Relaxed structures: CaPdBN

Biaxial strain was applied to CaPdBN in the (110) plane. Positive strain is tensile. The atoms and the rest of the lattice relaxed, so that the only stress is the imposed one.

CaPdBN (P4/nmm), relaxed in r2SCAN (VASP):
{"group": "P4/nmm", "origin": 2, "cell": {"a": 3.77, "c": 7.608}, "sites": [["B", "2c", 0.25, 0.25, 0.1656], ["Ca", "2c", 0.25, 0.25, 0.6586], ["N", "2c", 0.25, 0.25, 0.3448], ["Pd", "2a", 0.25, 0.75, 0]]}

CaPdBN (P4/nmm), relaxed in PBEsol (VASP):
{"group": "P4/nmm", "origin": 2, "cell": {"a": 3.738, "c": 7.562}, "sites": [["B", "2c", 0.25, 0.25, 0.1635], ["Ca", "2c", 0.25, 0.25, 0.6574], ["N", "2c", 0.25, 0.25, 0.3451], ["Pd", "2a", 0.25, 0.75, 0]]}

CaPdBN (P4/nmm), relaxed in rMS-RPBEl (VASP):
{"group": "P4/nmm", "origin": 2, "cell": {"a": 3.79, "c": 7.655}, "sites": [["B", "2c", 0.25, 0.25, 0.1629], ["Ca", "2c", 0.25, 0.25, 0.6609], ["N", "2c", 0.25, 0.25, 0.3425], ["Pd", "2a", 0.25, 0.75, 0]]}

CaPdBN (P4/nmm), relaxed in HSE06 (VASP):
{"group": "P4/nmm", "origin": 2, "cell": {"a": 3.796, "c": 7.532}, "sites": [["B", "2c", 0.25, 0.25, 0.1661], ["Ca", "2c", 0.25, 0.25, 0.6618], ["N", "2c", 0.25, 0.25, 0.3452], ["Pd", "2a", 0.25, 0.75, 0]]}

CaPdBN (P4/nmm), +1% biaxial strain in the (110) plane, relaxed in r2SCAN (VASP):
{"group": "Cmme", "cell": {"a": 5.307, "b": 5.385, "c": 7.684}, "sites": [["B", "4g", 0, 0.25, 0.1657], ["Ca", "4g", 0, 0.25, 0.6584], ["N", "4g", 0, 0.25, 0.3436], ["Pd", "4a", 0.25, 0, 0]]}

CaPdBN (P4/nmm), +1% biaxial strain in the (110) plane, relaxed in PBEsol (VASP):
{"group": "Cmme", "cell": {"a": 5.26, "b": 5.339, "c": 7.638}, "sites": [["B", "4g", 0, 0.25, 0.1635], ["Ca", "4g", 0, 0.25, 0.657], ["N", "4g", 0, 0.25, 0.3438], ["Pd", "4a", 0.25, 0, 0]]}

CaPdBN (P4/nmm), +1% biaxial strain in the (110) plane, relaxed in rMS-RPBEl (VASP):
{"group": "Cmme", "cell": {"a": 5.334, "b": 5.413, "c": 7.731}, "sites": [["B", "4g", 0, 0.25, 0.1629], ["Ca", "4g", 0, 0.25, 0.6607], ["N", "4g", 0, 0.25, 0.3411], ["Pd", "4a", 0.25, 0, 0]]}

CaPdBN (P4/nmm), +1% biaxial strain in the (110) plane, relaxed in HSE06 (VASP):
{"group": "Cmme", "cell": {"a": 5.34, "b": 5.421, "c": 7.608}, "sites": [["B", "4g", 0, 0.25, 0.1672], ["Ca", "4g", 0, 0.25, 0.662], ["N", "4g", 0, 0.25, 0.3446], ["Pd", "4a", 0.25, 0, 0]]}

CaPdBN (P4/nmm), +2% biaxial strain in the (110) plane, relaxed in r2SCAN (VASP):
{"group": "Cmme", "cell": {"a": 5.283, "b": 5.438, "c": 7.76}, "sites": [["B", "4g", 0, 0.25, 0.1659], ["Ca", "4g", 0, 0.25, 0.6584], ["N", "4g", 0, 0.25, 0.3423], ["Pd", "4a", 0.25, 0, 0]]}

CaPdBN (P4/nmm), +2% biaxial strain in the (110) plane, relaxed in PBEsol (VASP):
{"group": "Cmme", "cell": {"a": 5.237, "b": 5.391, "c": 7.714}, "sites": [["B", "4g", 0, 0.25, 0.1634], ["Ca", "4g", 0, 0.25, 0.6569], ["N", "4g", 0, 0.25, 0.3423], ["Pd", "4a", 0.25, 0, 0]]}

CaPdBN (P4/nmm), +2% biaxial strain in the (110) plane, relaxed in rMS-RPBEl (VASP):
{"group": "Cmme", "cell": {"a": 5.311, "b": 5.467, "c": 7.808}, "sites": [["B", "4g", 0, 0.25, 0.1629], ["Ca", "4g", 0, 0.25, 0.6608], ["N", "4g", 0, 0.25, 0.3397], ["Pd", "4a", 0.25, 0, 0]]}

CaPdBN (P4/nmm), +2% biaxial strain in the (110) plane, relaxed in HSE06 (VASP):
{"group": "Cmme", "cell": {"a": 5.315, "b": 5.475, "c": 7.684}, "sites": [["B", "4g", 0, 0.25, 0.1683], ["Ca", "4g", 0, 0.25, 0.6623], ["N", "4g", 0, 0.25, 0.344], ["Pd", "4a", 0.25, 0, 0]]}

CaPdBN (P4/nmm), +3% biaxial strain in the (110) plane, relaxed in r2SCAN (VASP):
{"group": "Cmme", "cell": {"a": 5.261, "b": 5.492, "c": 7.837}, "sites": [["B", "4g", 0, 0.25, 0.166], ["Ca", "4g", 0, 0.25, 0.6588], ["N", "4g", 0, 0.25, 0.341], ["Pd", "4a", 0.25, 0, 0]]}

CaPdBN (P4/nmm), +3% biaxial strain in the (110) plane, relaxed in PBEsol (VASP):
{"group": "Cmme", "cell": {"a": 5.215, "b": 5.444, "c": 7.789}, "sites": [["B", "4g", 0, 0.25, 0.1633], ["Ca", "4g", 0, 0.25, 0.6571], ["N", "4g", 0, 0.25, 0.3409], ["Pd", "4a", 0.25, 0, 0]]}

CaPdBN (P4/nmm), +3% biaxial strain in the (110) plane, relaxed in rMS-RPBEl (VASP):
{"group": "Cmme", "cell": {"a": 5.289, "b": 5.521, "c": 7.884}, "sites": [["B", "4g", 0, 0.25, 0.1628], ["Ca", "4g", 0, 0.25, 0.6613], ["N", "4g", 0, 0.25, 0.3381], ["Pd", "4a", 0.25, 0, 0]]}

CaPdBN (P4/nmm), +3% biaxial strain in the (110) plane, relaxed in HSE06 (VASP):
{"group": "Cmme", "cell": {"a": 5.29, "b": 5.529, "c": 7.759}, "sites": [["B", "4g", 0, 0.25, 0.1696], ["Ca", "4g", 0, 0.25, 0.6628], ["N", "4g", 0, 0.25, 0.3436], ["Pd", "4a", 0.25, 0, 0]]}

CaPdBN (P4/nmm), +3% biaxial strain in the (110) plane, other dimensions held, relaxed in r2SCAN (VASP):
{"group": "Cmme", "cell": {"a": 5.332, "b": 5.492, "c": 7.837}, "sites": [["B", "4g", 0, 0.25, 0.166], ["Ca", "4g", 0, 0.25, 0.6593], ["N", "4g", 0, 0.25, 0.3408], ["Pd", "4a", 0.25, 0, 0]]}

CaPdBN (P4/nmm), +3% biaxial strain in the (110) plane, other dimensions held, relaxed in PBEsol (VASP):
{"group": "Cmme", "cell": {"a": 5.286, "b": 5.444, "c": 7.789}, "sites": [["B", "4g", 0, 0.25, 0.163], ["Ca", "4g", 0, 0.25, 0.6577], ["N", "4g", 0, 0.25, 0.3405], ["Pd", "4a", 0.25, 0, 0]]}

CaPdBN (P4/nmm), +3% biaxial strain in the (110) plane, other dimensions held, relaxed in rMS-RPBEl (VASP):
{"group": "Cmme", "cell": {"a": 5.36, "b": 5.521, "c": 7.884}, "sites": [["B", "4g", 0, 0.25, 0.1627], ["Ca", "4g", 0, 0.25, 0.6619], ["N", "4g", 0, 0.25, 0.3379], ["Pd", "4a", 0.25, 0, 0]]}

CaPdBN (P4/nmm), +3% biaxial strain in the (110) plane, other dimensions held, relaxed in HSE06 (VASP):
{"group": "Cmme", "cell": {"a": 5.368, "b": 5.529, "c": 7.759}, "sites": [["B", "4g", 0, 0.25, 0.1692], ["Ca", "4g", 0, 0.25, 0.6634], ["N", "4g", 0, 0.25, 0.3432], ["Pd", "4a", 0.25, 0, 0]]}
